Relaxed structures from a DFT study of an adlayer of NO on Si-terminated TiSi(210) (axes b < c < a)

They can include metastable forms and reference structures, such as a clean host or a free molecule. Learned potentials proposed many of the starting structures, and made any amorphous part.

A slab (N8O8Si32Ti32), relaxed in rev-vdW-DF2 with the first 36 atoms held:
80
Lattice="10.9641 0 0 -4.5495 8.8918 0 0 0 25" pbc="T T F"
Si -0.157 1.901 6
Si 4.657 3.206 6
Si -2.432 6.347 6
Si 2.382 7.652 6
Ti 2.087 3.151 6.142
Ti 6.984 4.295 6.142
Ti -0.188 7.597 6.142
Ti 4.709 8.741 6.142
Ti 1.447 0.019 6.636
Ti 6.344 1.162 6.636
Ti -0.828 4.465 6.636
Ti 4.069 5.608 6.636
Si 3.774 1.107 6.778
Si 8.588 2.413 6.778
Si 1.499 5.553 6.778
Si 6.313 6.859 6.778
Si 8.401 0.67 8.426
Si 2.251 1.975 8.426
Si 6.126 5.116 8.426
Si -0.024 6.421 8.426
Ti -0.319 1.92 8.568
Ti 4.578 3.064 8.568
Ti -2.594 6.366 8.568
Ti 2.303 7.51 8.568
Ti 7.73 3.234 9.062
Ti 1.663 4.377 9.062
Ti 5.455 7.68 9.062
Ti -0.612 8.823 9.062
Si 6.182 1.181 9.204
Si -0.907 4.322 9.204
Si 3.907 5.627 9.204
Si -3.182 8.768 9.204
Si -0.155 0.744 10.852
Si 3.72 3.885 10.852
Si -2.43 5.19 10.852
Si 1.445 8.331 10.852
Ti 8.254 0.665 10.883
Ti 2.137 1.877 11.018
Ti 5.976 5.071 11.073
Ti -0.141 6.322 11.066
Ti -0.663 3.132 11.439
Ti 5.327 2.003 11.508
Ti 3.079 6.462 11.461
Ti -2.995 7.615 11.49
Si 5.411 7.513 11.635
Si 3.755 0.028 11.663
Si 7.674 2.992 11.7
Si 1.497 4.456 11.669
Si 3.781 8.47 13.082
Si 1.222 2.815 13.328
Ti -2.352 5.287 13.382
Si -0.981 7.325 13.374
Ti 1.292 8.292 13.417
N 7.914 3.332 13.471
Ti 3.577 3.857 13.47
Si 6.227 4.02 13.482
Ti -0.206 0.645 13.57
Ti 2.929 0.981 14.126
Si 9.443 2.805 14.123
Ti 0.504 5.333 14.118
Si 3.031 6.188 14.068
Ti 5.406 6.53 14.102
Si -3.265 7.528 14.169
Si 5.671 1.829 14.37
N -1.221 4.389 14.791
N 1.217 0.168 14.944
N 4.045 2.363 14.886
N 7.403 5.957 14.874
N 1.634 6.791 14.912
N 9.692 1.402 15.101
O 6.329 5.006 15.079
O 3.766 3.598 15.416
O 1.588 8.086 15.444
O 6.808 1.626 15.544
Ti 8.065 0.202 15.621
N 4.525 7.148 15.63
O -0.282 4.799 15.721
O 2.087 0.804 15.811
O 9.477 1.157 16.45
O 3.942 7.446 16.728

A slab (N8O8Si32Ti32), relaxed in rev-vdW-DF2 with the first 36 atoms held:
80
Lattice="10.9641 0 0 -4.5495 8.8918 0 0 0 25" pbc="T T F"
Si -0.157 1.901 6
Si 4.657 3.206 6
Si -2.432 6.347 6
Si 2.382 7.652 6
Ti 2.087 3.151 6.142
Ti 6.984 4.295 6.142
Ti -0.188 7.597 6.142
Ti 4.709 8.741 6.142
Ti 1.447 0.019 6.636
Ti 6.344 1.162 6.636
Ti -0.828 4.465 6.636
Ti 4.069 5.608 6.636
Si 3.774 1.107 6.778
Si 8.588 2.413 6.778
Si 1.499 5.553 6.778
Si 6.313 6.859 6.778
Si 8.401 0.67 8.426
Si 2.251 1.975 8.426
Si 6.126 5.116 8.426
Si -0.024 6.421 8.426
Ti -0.319 1.92 8.568
Ti 4.578 3.064 8.568
Ti -2.594 6.366 8.568
Ti 2.303 7.51 8.568
Ti 7.73 3.234 9.062
Ti 1.663 4.377 9.062
Ti 5.455 7.68 9.062
Ti -0.612 8.823 9.062
Si 6.182 1.181 9.204
Si -0.907 4.322 9.204
Si 3.907 5.627 9.204
Si -3.182 8.768 9.204
Si -0.155 0.744 10.852
Si 3.72 3.885 10.852
Si -2.43 5.19 10.852
Si 1.445 8.331 10.852
Ti 5.984 5.143 10.939
Ti 8.243 0.668 10.961
Ti 2.151 1.858 10.992
Ti -0.132 6.313 11
Ti 5.334 1.992 11.473
Ti -0.76 3.137 11.539
Ti 3.047 6.448 11.486
Ti -3.022 7.585 11.479
Si 7.654 3.06 11.574
Si 5.375 7.531 11.557
Si 3.749 0 11.699
Si 1.481 4.46 11.666
Si 5.938 3.906 13.07
Si 1.277 2.707 13.227
Si 3.934 8.302 13.241
Si -0.973 7.18 13.305
Ti -0.131 0.514 13.463
Ti 3.486 3.929 13.51
Ti 1.32 8.28 13.487
Ti 8.417 4.875 13.634
Ti 5.637 6.34 13.821
Si 5.341 1.721 14.134
Ti 8.081 1.806 14.053
Si -3.064 7.504 14.13
Ti 0.705 5.341 14.236
Ti 2.828 0.991 14.28
Si -0.716 3.167 14.307
Si 3.217 6.357 14.3
N 7.064 3.491 14.388
N 9.904 1.583 14.928
N 7.347 6.043 14.887
N 1.149 0.079 14.955
N 3.85 2.43 14.963
N -1.184 4.695 15.035
N 1.708 6.91 15.018
O 6.504 2.449 15.259
O 4.125 3.648 15.429
N 1.524 4.184 15.518
O 1.394 8.164 15.461
O 6.179 6.009 15.627
O 8.806 1.297 15.727
O -0.565 5.606 15.797
O 1.895 0.77 15.904
O 1.804 3.635 16.511

A slab (N10O10Si32Ti32), relaxed in rev-vdW-DF2 with the first 36 atoms held:
84
Lattice="10.9641 0 0 -4.5495 8.8918 0 0 0 25" pbc="T T F"
Si -0.157 1.901 6
Si 4.657 3.206 6
Si -2.432 6.347 6
Si 2.382 7.652 6
Ti 2.087 3.151 6.142
Ti 6.984 4.295 6.142
Ti -0.188 7.597 6.142
Ti 4.709 8.741 6.142
Ti 1.447 0.019 6.636
Ti 6.344 1.162 6.636
Ti -0.828 4.465 6.636
Ti 4.069 5.608 6.636
Si 3.774 1.107 6.778
Si 8.588 2.413 6.778
Si 1.499 5.553 6.778
Si 6.313 6.859 6.778
Si 8.401 0.67 8.426
Si 2.251 1.975 8.426
Si 6.126 5.116 8.426
Si -0.024 6.421 8.426
Ti -0.319 1.92 8.568
Ti 4.578 3.064 8.568
Ti -2.594 6.366 8.568
Ti 2.303 7.51 8.568
Ti 7.73 3.234 9.062
Ti 1.663 4.377 9.062
Ti 5.455 7.68 9.062
Ti -0.612 8.823 9.062
Si 6.182 1.181 9.204
Si -0.907 4.322 9.204
Si 3.907 5.627 9.204
Si -3.182 8.768 9.204
Si -0.155 0.744 10.852
Si 3.72 3.885 10.852
Si -2.43 5.19 10.852
Si 1.445 8.331 10.852
Ti 8.244 0.663 10.952
Ti 2.129 1.876 11.027
Ti 5.946 5.106 10.959
Ti -0.1 6.293 10.984
Ti 5.368 2.023 11.34
Ti 3.049 6.448 11.449
Ti -0.724 3.129 11.473
Si 3.783 0.064 11.583
Si 7.713 3.019 11.578
Si 5.41 7.485 11.649
Ti -3.003 7.596 11.556
Si 1.5 4.457 11.699
Si 5.889 3.649 13.095
Si -0.858 7.305 13.181
Si 3.791 8.325 13.178
Ti -0.05 0.415 13.438
Si 1.393 2.763 13.351
Ti 3.555 4.111 13.561
Ti -2.089 5.087 13.597
Ti 1.308 8.518 13.687
Ti 3.097 0.956 13.96
N 7.261 4.211 13.983
Ti 1.068 5.626 14.234
Ti 7.915 2.226 14.287
Si -0.635 3.1 14.367
N 4.559 7.307 14.434
Si -2.768 7.755 14.382
Ti 6.168 5.952 14.497
N 9.725 1.436 14.628
N 1.307 0.425 14.928
N 4.867 0.958 14.886
N -0.635 4.911 14.862
Si 3.3 6.233 15.047
O 5.711 7.853 15.05
Si 5.321 2.599 15.163
N -2.905 6.28 15.222
N 2.126 7.56 15.232
O 1.696 1.691 15.282
O 0.767 7.29 15.338
N 4.51 5.011 15.376
O 8.826 1.181 15.624
O 3.845 0.457 15.692
O 6.749 2.57 15.846
O 4.122 3.679 15.761
N 1.733 4.826 15.787
O -0.838 3.837 15.874
O 7.154 5.808 16.118
O 1.889 4.35 16.858

A slab (N10O10Si32Ti32), relaxed in rev-vdW-DF2 with the first 36 atoms held:
84
Lattice="10.9641 0 0 -4.5495 8.8918 0 0 0 25" pbc="T T F"
Si -0.157 1.901 6
Si 4.657 3.206 6
Si -2.432 6.347 6
Si 2.382 7.652 6
Ti 2.087 3.151 6.142
Ti 6.984 4.295 6.142
Ti -0.188 7.597 6.142
Ti 4.709 8.741 6.142
Ti 1.447 0.019 6.636
Ti 6.344 1.162 6.636
Ti -0.828 4.465 6.636
Ti 4.069 5.608 6.636
Si 3.774 1.107 6.778
Si 8.588 2.413 6.778
Si 1.499 5.553 6.778
Si 6.313 6.859 6.778
Si 8.401 0.67 8.426
Si 2.251 1.975 8.426
Si 6.126 5.116 8.426
Si -0.024 6.421 8.426
Ti -0.319 1.92 8.568
Ti 4.578 3.064 8.568
Ti -2.594 6.366 8.568
Ti 2.303 7.51 8.568
Ti 7.73 3.234 9.062
Ti 1.663 4.377 9.062
Ti 5.455 7.68 9.062
Ti -0.612 8.823 9.062
Si 6.182 1.181 9.204
Si -0.907 4.322 9.204
Si 3.907 5.627 9.204
Si -3.182 8.768 9.204
Si -0.155 0.744 10.852
Si 3.72 3.885 10.852
Si -2.43 5.19 10.852
Si 1.445 8.331 10.852
Ti 2.162 1.884 10.936
Ti 6.022 5.094 10.887
Ti 8.28 0.662 10.967
Ti -0.156 6.316 11.003
Ti -2.944 7.559 11.38
Ti 5.384 2.053 11.459
Ti -0.703 3.154 11.452
Ti 3.087 6.541 11.469
Si 7.686 3.062 11.633
Si 3.771 0.096 11.71
Si 1.512 4.45 11.699
Si 5.45 7.475 11.656
Si 2.379 8.682 13.004
Si 0.987 1.802 13.12
Si 5.615 4.092 13.161
Ti 8.3 4.901 13.502
Si -0.871 7.481 13.457
Ti 3.039 3.422 13.651
Si -3.331 7.554 13.85
Ti 5.002 8.79 13.829
Si -0.903 3.045 14.005
Ti 0.726 5.441 14.015
Si 3.6 6.4 13.996
N 0.718 0.34 14.333
N 4.469 4.894 14.269
Ti 7.368 1.91 14.381
N 6.852 3.782 14.414
N -0.99 4.65 14.709
N 9.338 1.653 14.809
N 7.429 6.2 14.877
Ti 2.741 0.678 14.987
N 2.098 6.506 15.009
N 4.727 7.475 15.068
N 2.036 3.606 15.205
Ti 0.972 8.2 15.44
O 5.959 1.252 15.601
O -0.305 5.418 15.647
O 1.008 0.75 15.703
Si 4.62 2.239 15.721
O 8.47 1.735 15.903
Ti 5.903 5.015 15.856
O 4.973 6.717 16.126
O 7.547 5.87 16.23
O 1.623 3.598 16.325
O 2.039 6.943 16.333
N 3.771 0.143 16.386
O 5.049 3.499 16.649
O 0.048 8.494 17.208

A slab (N10O10Si32Ti32), relaxed in rev-vdW-DF2 with the first 36 atoms held:
84
Lattice="10.9641 0 0 -4.5495 8.8918 0 0 0 25" pbc="T T F"
Si -0.157 1.901 6
Si 4.657 3.206 6
Si -2.432 6.347 6
Si 2.382 7.652 6
Ti 2.087 3.151 6.142
Ti 6.984 4.295 6.142
Ti -0.188 7.597 6.142
Ti 4.709 8.741 6.142
Ti 1.447 0.019 6.636
Ti 6.344 1.162 6.636
Ti -0.828 4.465 6.636
Ti 4.069 5.608 6.636
Si 3.774 1.107 6.778
Si 8.588 2.413 6.778
Si 1.499 5.553 6.778
Si 6.313 6.859 6.778
Si 8.401 0.67 8.426
Si 2.251 1.975 8.426
Si 6.126 5.116 8.426
Si -0.024 6.421 8.426
Ti -0.319 1.92 8.568
Ti 4.578 3.064 8.568
Ti -2.594 6.366 8.568
Ti 2.303 7.51 8.568
Ti 7.73 3.234 9.062
Ti 1.663 4.377 9.062
Ti 5.455 7.68 9.062
Ti -0.612 8.823 9.062
Si 6.182 1.181 9.204
Si -0.907 4.322 9.204
Si 3.907 5.627 9.204
Si -3.182 8.768 9.204
Si -0.155 0.744 10.852
Si 3.72 3.885 10.852
Si -2.43 5.19 10.852
Si 1.445 8.331 10.852
Ti 2.178 1.86 10.929
Ti 5.997 5.158 10.915
Ti 8.244 0.708 10.957
Ti -0.113 6.29 10.997
Ti 5.319 1.98 11.418
Ti 3.037 6.452 11.438
Ti -3.029 7.589 11.412
Si 7.63 3.071 11.566
Ti -0.769 3.166 11.557
Si 3.715 0.021 11.658
Si 1.511 4.415 11.714
Si 5.389 7.531 11.682
Si 5.664 3.944 12.993
Si -1.177 7.189 13.148
Si 1.184 2.467 13.156
Si 3.62 8.249 13.154
Ti 1.113 8.313 13.467
Ti 8.349 4.825 13.601
Ti 10.794 0.303 13.842
Ti 3.285 3.834 13.908
Ti 8.029 1.785 14.025
Ti 0.613 5.341 14.036
Ti 5.396 6.31 13.954
Si 5.266 1.808 14.133
N 6.978 3.448 14.125
Ti 2.708 0.746 14.212
Si -0.758 3.3 14.38
N 7.152 5.934 14.808
N 4.07 7.64 14.81
N 1.497 6.935 14.928
N 9.882 1.687 14.959
N 3.799 2.179 14.99
N -1.273 5.658 15.056
Si -2.508 7.034 15.091
O 6.474 2.585 15.183
O 5.37 7.958 15.207
Si 3.062 6.201 15.281
N -3.278 8.637 15.256
O 1.05 8.163 15.414
O -1.772 4.349 15.503
O 6.078 5.454 15.543
N 0.958 4.259 15.551
O 3.617 3.345 15.722
O 8.751 1.524 15.755
O 2.009 0.716 15.954
O 1.057 3.753 16.621
N 3.051 6.135 17.207
O 4.059 6.014 17.822

A slab (N10O10Si32Ti32, net moment 1.7 μB), relaxed in rev-vdW-DF2 with the first 36 atoms held:
84
Lattice="10.9641 0 0 -4.5495 8.8918 0 0 0 25" pbc="T T F"
Si -0.157 1.901 6
Si 4.657 3.206 6
Si -2.432 6.347 6
Si 2.382 7.652 6
Ti 2.087 3.151 6.142
Ti 6.984 4.295 6.142
Ti -0.188 7.597 6.142
Ti 4.709 8.741 6.142
Ti 1.447 0.019 6.636
Ti 6.344 1.162 6.636
Ti -0.828 4.465 6.636
Ti 4.069 5.608 6.636
Si 3.774 1.107 6.778
Si 8.588 2.413 6.778
Si 1.499 5.553 6.778
Si 6.313 6.859 6.778
Si 8.401 0.67 8.426
Si 2.251 1.975 8.426
Si 6.126 5.116 8.426
Si -0.024 6.421 8.426
Ti -0.319 1.92 8.568
Ti 4.578 3.064 8.568
Ti -2.594 6.366 8.568
Ti 2.303 7.51 8.568
Ti 7.73 3.234 9.062
Ti 1.663 4.377 9.062
Ti 5.455 7.68 9.062
Ti -0.612 8.823 9.062
Si 6.182 1.181 9.204
Si -0.907 4.322 9.204
Si 3.907 5.627 9.204
Si -3.182 8.768 9.204
Si -0.155 0.744 10.852
Si 3.72 3.885 10.852
Si -2.43 5.19 10.852
Si 1.445 8.331 10.852
Ti 2.178 1.861 10.931
Ti 5.996 5.157 10.917
Ti 8.245 0.706 10.957
Ti -0.113 6.292 10.996
Ti 5.32 1.981 11.416
Ti 3.036 6.453 11.429
Ti -3.027 7.589 11.412
Si 7.631 3.069 11.566
Ti -0.769 3.166 11.554
Si 3.717 0.021 11.66
Si 1.508 4.419 11.712
Si 5.389 7.528 11.683
Si 5.68 3.938 12.995
Si -1.174 7.187 13.15
Si 3.615 8.248 13.146
Si 1.182 2.478 13.157
Ti 1.115 8.304 13.472
Ti 8.344 4.826 13.605
Ti 10.794 0.31 13.832
Ti 3.298 3.844 13.88
Ti 8.027 1.782 14.025
Ti 0.609 5.335 14.039
Ti 5.391 6.306 13.966
Si 5.263 1.801 14.129
N 6.98 3.446 14.139
Ti 2.712 0.753 14.207
Si -0.765 3.304 14.377
N 7.151 5.939 14.816
N 4.067 7.656 14.802
N 1.513 6.924 14.938
N 9.882 1.69 14.954
N 3.792 2.192 14.977
N -1.274 5.659 15.056
Si -2.507 7.039 15.092
O 6.468 2.576 15.185
O 5.371 7.968 15.194
N -3.279 8.645 15.24
Si 3.082 6.205 15.289
O 1.054 8.152 15.414
N 0.96 4.247 15.55
O -1.775 4.352 15.507
O 6.079 5.463 15.555
O 3.623 3.362 15.7
O 8.753 1.527 15.752
O 2.005 0.721 15.946
O 1.057 3.724 16.609
N 3.194 6.067 17.052
O 3.823 5.449 17.87

A slab (N12O12Si32Ti32), relaxed in rev-vdW-DF2 with the first 36 atoms held:
88
Lattice="10.9641 0 0 -4.5495 8.8918 0 0 0 25" pbc="T T F"
Si -0.157 1.901 6
Si 4.657 3.206 6
Si -2.432 6.347 6
Si 2.382 7.652 6
Ti 2.087 3.151 6.142
Ti 6.984 4.295 6.142
Ti -0.188 7.597 6.142
Ti 4.709 8.741 6.142
Ti 1.447 0.019 6.636
Ti 6.344 1.162 6.636
Ti -0.828 4.465 6.636
Ti 4.069 5.608 6.636
Si 3.774 1.107 6.778
Si 8.588 2.413 6.778
Si 1.499 5.553 6.778
Si 6.313 6.859 6.778
Si 8.401 0.67 8.426
Si 2.251 1.975 8.426
Si 6.126 5.116 8.426
Si -0.024 6.421 8.426
Ti -0.319 1.92 8.568
Ti 4.578 3.064 8.568
Ti -2.594 6.366 8.568
Ti 2.303 7.51 8.568
Ti 7.73 3.234 9.062
Ti 1.663 4.377 9.062
Ti 5.455 7.68 9.062
Ti -0.612 8.823 9.062
Si 6.182 1.181 9.204
Si -0.907 4.322 9.204
Si 3.907 5.627 9.204
Si -3.182 8.768 9.204
Si -0.155 0.744 10.852
Si 3.72 3.885 10.852
Si -2.43 5.19 10.852
Si 1.445 8.331 10.852
Ti 8.255 0.657 10.988
Ti 2.195 1.823 10.966
Ti 5.98 5.103 10.988
Ti -0.08 6.269 10.966
Ti -0.779 3.158 11.392
Ti -3.054 7.604 11.392
Ti 5.29 1.968 11.495
Ti 3.014 6.415 11.495
Si 7.666 3.02 11.647
Si 1.482 4.378 11.581
Si 5.39 7.467 11.648
Si -0.793 8.824 11.582
Si 1.065 2.602 13.048
Si -1.211 7.048 13.048
Si 6.026 3.847 13.208
Si 3.752 8.292 13.209
Ti 10.603 0.529 13.639
Ti 3.432 3.828 13.64
Ti 8.327 4.975 13.64
Ti 1.157 8.273 13.64
Ti 2.823 0.875 13.919
Ti 0.548 5.321 13.917
Si 5.229 1.87 14.093
Si 2.954 6.315 14.093
N -1.014 4.082 14.247
N -3.288 8.528 14.248
N 7.304 3.342 14.494
N 1.56 3.63 14.463
N 5.029 7.788 14.495
N -0.715 8.075 14.463
N 6.218 0.788 15.037
N 3.943 5.234 15.038
O 1.209 0.808 15.115
N 3.709 2.129 15.124
O -1.067 5.253 15.113
N 1.433 6.574 15.123
Si -0.519 2.65 15.153
Si -2.794 7.095 15.154
O 9.551 0.042 15.371
Ti 8.136 1.522 15.381
O 7.275 4.487 15.371
Ti 5.86 5.968 15.382
O 0.961 3.247 15.75
O -1.313 7.691 15.75
O 3.799 2.462 16.328
O 1.52 6.902 16.328
O 6.634 0.969 16.358
O 4.358 5.415 16.359
N 9.108 2.511 16.676
N 6.833 6.955 16.677
O -1.508 3.115 17.671
O -3.783 7.558 17.673

A slab (N12O12Si32Ti32), relaxed in rev-vdW-DF2 with the first 36 atoms held:
88
Lattice="10.9641 0 0 -4.5495 8.8918 0 0 0 25" pbc="T T F"
Si -0.157 1.901 6
Si 4.657 3.206 6
Si -2.432 6.347 6
Si 2.382 7.652 6
Ti 2.087 3.151 6.142
Ti 6.984 4.295 6.142
Ti -0.188 7.597 6.142
Ti 4.709 8.741 6.142
Ti 1.447 0.019 6.636
Ti 6.344 1.162 6.636
Ti -0.828 4.465 6.636
Ti 4.069 5.608 6.636
Si 3.774 1.107 6.778
Si 8.588 2.413 6.778
Si 1.499 5.553 6.778
Si 6.313 6.859 6.778
Si 8.401 0.67 8.426
Si 2.251 1.975 8.426
Si 6.126 5.116 8.426
Si -0.024 6.421 8.426
Ti -0.319 1.92 8.568
Ti 4.578 3.064 8.568
Ti -2.594 6.366 8.568
Ti 2.303 7.51 8.568
Ti 7.73 3.234 9.062
Ti 1.663 4.377 9.062
Ti 5.455 7.68 9.062
Ti -0.612 8.823 9.062
Si 6.182 1.181 9.204
Si -0.907 4.322 9.204
Si 3.907 5.627 9.204
Si -3.182 8.768 9.204
Si -0.155 0.744 10.852
Si 3.72 3.885 10.852
Si -2.43 5.19 10.852
Si 1.445 8.331 10.852
Ti 8.262 0.705 10.908
Ti 2.145 1.858 11.008
Ti 5.976 5.172 10.958
Ti -0.071 6.264 10.973
Ti -0.726 3.129 11.438
Ti -3.023 7.596 11.424
Ti 5.297 1.967 11.487
Ti 3.009 6.425 11.498
Si 7.681 3.066 11.591
Si 1.466 4.396 11.688
Si 5.399 7.518 11.696
Si -0.824 8.866 11.666
Si 5.895 3.909 13.004
Si -1.134 7.032 13.109
Si 3.619 8.398 13.068
Si 1.18 2.734 13.346
Ti 3.452 3.911 13.512
Ti 1.121 8.252 13.521
Ti -0.128 0.434 13.621
Ti 8.37 4.881 13.597
Ti 7.83 1.919 13.967
Ti 2.846 0.846 14.115
Si 5.121 1.818 14.078
Ti 0.5 5.291 14.174
Si 3.042 6.254 14.397
N 6.847 3.621 14.465
N 4.192 7.579 14.518
N -3.127 8.385 14.482
Ti 5.763 6.058 14.624
N 9.7 1.796 14.708
N 1.49 6.807 14.937
N -1.169 4.489 15.013
O 5.436 7.913 15.096
O 1.122 0.676 15.221
O 6.294 2.473 15.24
N 4.128 5.112 15.223
N 7.679 5.879 15.167
Si -2.035 7.092 15.273
O 3.826 3.804 15.431
O 8.639 1.304 15.536
Si -0.303 3.031 15.519
O 1.207 8.055 15.46
N 3.716 1.188 15.815
O -0.838 5.688 15.766
N 1.042 4.139 16.151
O 6.753 5.597 16.157
N -1.744 8.162 16.703
O 4.278 1.418 16.823
O 1.785 4.055 17.078
N -0.138 2.358 17.157
O -0.952 8.004 17.592
O 0.67 2.462 18.023

A slab (N12O12Si32Ti32), relaxed in rev-vdW-DF2 with the first 36 atoms held:
88
Lattice="10.9641 0 0 -4.5495 8.8918 0 0 0 25" pbc="T T F"
Si -0.157 1.901 6
Si 4.657 3.206 6
Si -2.432 6.347 6
Si 2.382 7.652 6
Ti 2.087 3.151 6.142
Ti 6.984 4.295 6.142
Ti -0.188 7.597 6.142
Ti 4.709 8.741 6.142
Ti 1.447 0.019 6.636
Ti 6.344 1.162 6.636
Ti -0.828 4.465 6.636
Ti 4.069 5.608 6.636
Si 3.774 1.107 6.778
Si 8.588 2.413 6.778
Si 1.499 5.553 6.778
Si 6.313 6.859 6.778
Si 8.401 0.67 8.426
Si 2.251 1.975 8.426
Si 6.126 5.116 8.426
Si -0.024 6.421 8.426
Ti -0.319 1.92 8.568
Ti 4.578 3.064 8.568
Ti -2.594 6.366 8.568
Ti 2.303 7.51 8.568
Ti 7.73 3.234 9.062
Ti 1.663 4.377 9.062
Ti 5.455 7.68 9.062
Ti -0.612 8.823 9.062
Si 6.182 1.181 9.204
Si -0.907 4.322 9.204
Si 3.907 5.627 9.204
Si -3.182 8.768 9.204
Si -0.155 0.744 10.852
Si 3.72 3.885 10.852
Si -2.43 5.19 10.852
Si 1.445 8.331 10.852
Ti 8.27 0.655 10.999
Ti 2.13 1.875 11.005
Ti 5.965 5.144 11.024
Ti -0.157 6.308 10.969
Ti 5.326 2.022 11.374
Ti -0.727 3.149 11.417
Ti 3.096 6.456 11.546
Ti -2.944 7.614 11.465
Si 3.8 0.027 11.62
Si 7.692 3.035 11.588
Si 1.457 4.509 11.674
Si 5.445 7.565 11.718
Si 5.979 3.716 13.113
Si 2.886 8.436 13.195
Si 1.095 2.892 13.281
Si -0.845 7.277 13.295
Ti 3.481 3.911 13.366
Ti -2.538 4.972 13.471
Ti -0.244 0.58 13.676
Ti 2.763 1.011 13.792
Ti 5.669 6.177 14.189
Ti 7.67 1.852 14.307
N 7.261 3.673 14.3
N 4.049 7.513 14.326
Ti 0.503 5.365 14.459
N -3.134 8.67 14.568
Si 3.078 6.072 14.691
N 7.555 6.157 14.814
N 9.585 1.893 14.894
O 5.281 8.01 14.863
O 1.149 1.06 15.117
N -1.294 4.69 15.087
N 4.253 4.82 15.064
Ti 0.865 8.546 15.249
Si 4.584 2.364 15.294
Si -2.198 7.317 15.447
N 3.719 0.804 15.493
O 6.049 1.52 15.453
N 1.652 6.598 15.524
O 8.616 1.309 15.83
Si -0.699 3.202 15.849
O 6.631 5.681 15.751
O -1.033 5.875 15.891
O 4.584 3.838 16.144
N 0.922 3.983 16.051
O -0.991 8.409 16.246
O 1.616 7.482 16.598
O 1.755 3.823 16.931
N -3.15 7.389 17.166
N -0.373 2.423 17.421
O -2.801 6.748 18.091
O 0.504 2.635 18.202

A slab (N13O13Si32Ti32), relaxed in rev-vdW-DF2 with the first 36 atoms held:
90
Lattice="10.9641 0 0 -4.5495 8.8918 0 0 0 25" pbc="T T F"
Si -0.157 1.901 6
Si 4.657 3.206 6
Si -2.432 6.347 6
Si 2.382 7.652 6
Ti 2.087 3.151 6.142
Ti 6.984 4.295 6.142
Ti -0.188 7.597 6.142
Ti 4.709 8.741 6.142
Ti 1.447 0.019 6.636
Ti 6.344 1.162 6.636
Ti -0.828 4.465 6.636
Ti 4.069 5.608 6.636
Si 3.774 1.107 6.778
Si 8.588 2.413 6.778
Si 1.499 5.553 6.778
Si 6.313 6.859 6.778
Si 8.401 0.67 8.426
Si 2.251 1.975 8.426
Si 6.126 5.116 8.426
Si -0.024 6.421 8.426
Ti -0.319 1.92 8.568
Ti 4.578 3.064 8.568
Ti -2.594 6.366 8.568
Ti 2.303 7.51 8.568
Ti 7.73 3.234 9.062
Ti 1.663 4.377 9.062
Ti 5.455 7.68 9.062
Ti -0.612 8.823 9.062
Si 6.182 1.181 9.204
Si -0.907 4.322 9.204
Si 3.907 5.627 9.204
Si -3.182 8.768 9.204
Si -0.155 0.744 10.852
Si 3.72 3.885 10.852
Si -2.43 5.19 10.852
Si 1.445 8.331 10.852
Ti 8.241 0.663 10.953
Ti 2.159 1.846 11.008
Ti 5.982 5.149 10.98
Ti -0.129 6.305 10.983
Ti 5.341 2.004 11.378
Ti -0.715 3.146 11.409
Ti 3.062 6.447 11.479
Ti -3.051 7.588 11.517
Si 1.467 4.441 11.599
Si 7.724 3.047 11.664
Si 5.359 7.555 11.658
Si -0.769 8.891 11.677
Si 5.969 3.702 13.078
Si 1.192 2.759 13.212
Si -1.047 7.15 13.243
Si 3.872 8.517 13.343
Ti -0.166 0.546 13.416
Ti 3.511 3.927 13.521
Ti 1.184 8.394 13.633
Ti 8.387 4.895 13.781
Ti 0.641 5.358 13.918
Ti 5.67 6.27 13.947
Si 3.133 6.38 14.03
Ti 3.128 0.93 14.152
Si -3.125 7.459 14.296
N 6.985 3.552 14.531
N 4.261 2.52 14.661
N -0.832 4.283 14.701
N 1.329 0.274 14.784
N 1.675 6.862 14.819
Ti 8.088 1.732 14.943
Si -0.321 2.559 15.091
O 6.807 4.871 15.088
N 3.984 5.082 15.07
N 4.813 0.114 15.244
O 2.96 2.685 15.223
Si 5.646 1.665 15.399
O 0.212 0.779 15.461
O -1.759 4.807 15.576
N 5.748 7.186 15.564
O 0.957 6.043 15.673
O 3.593 0.062 15.852
N 7.794 0.277 16.087
O 4.017 5.024 16.306
N -2.115 6.829 16.307
N 8.762 2.35 16.587
O 5.769 7.55 16.683
N 0.716 2.969 16.774
O 3.08 8.354 16.913
N 5.822 2.027 17.27
O 0.51 3.985 17.325
O -2.713 6.717 17.276
O 8.99 2.566 17.726
O 5.694 3.135 17.689
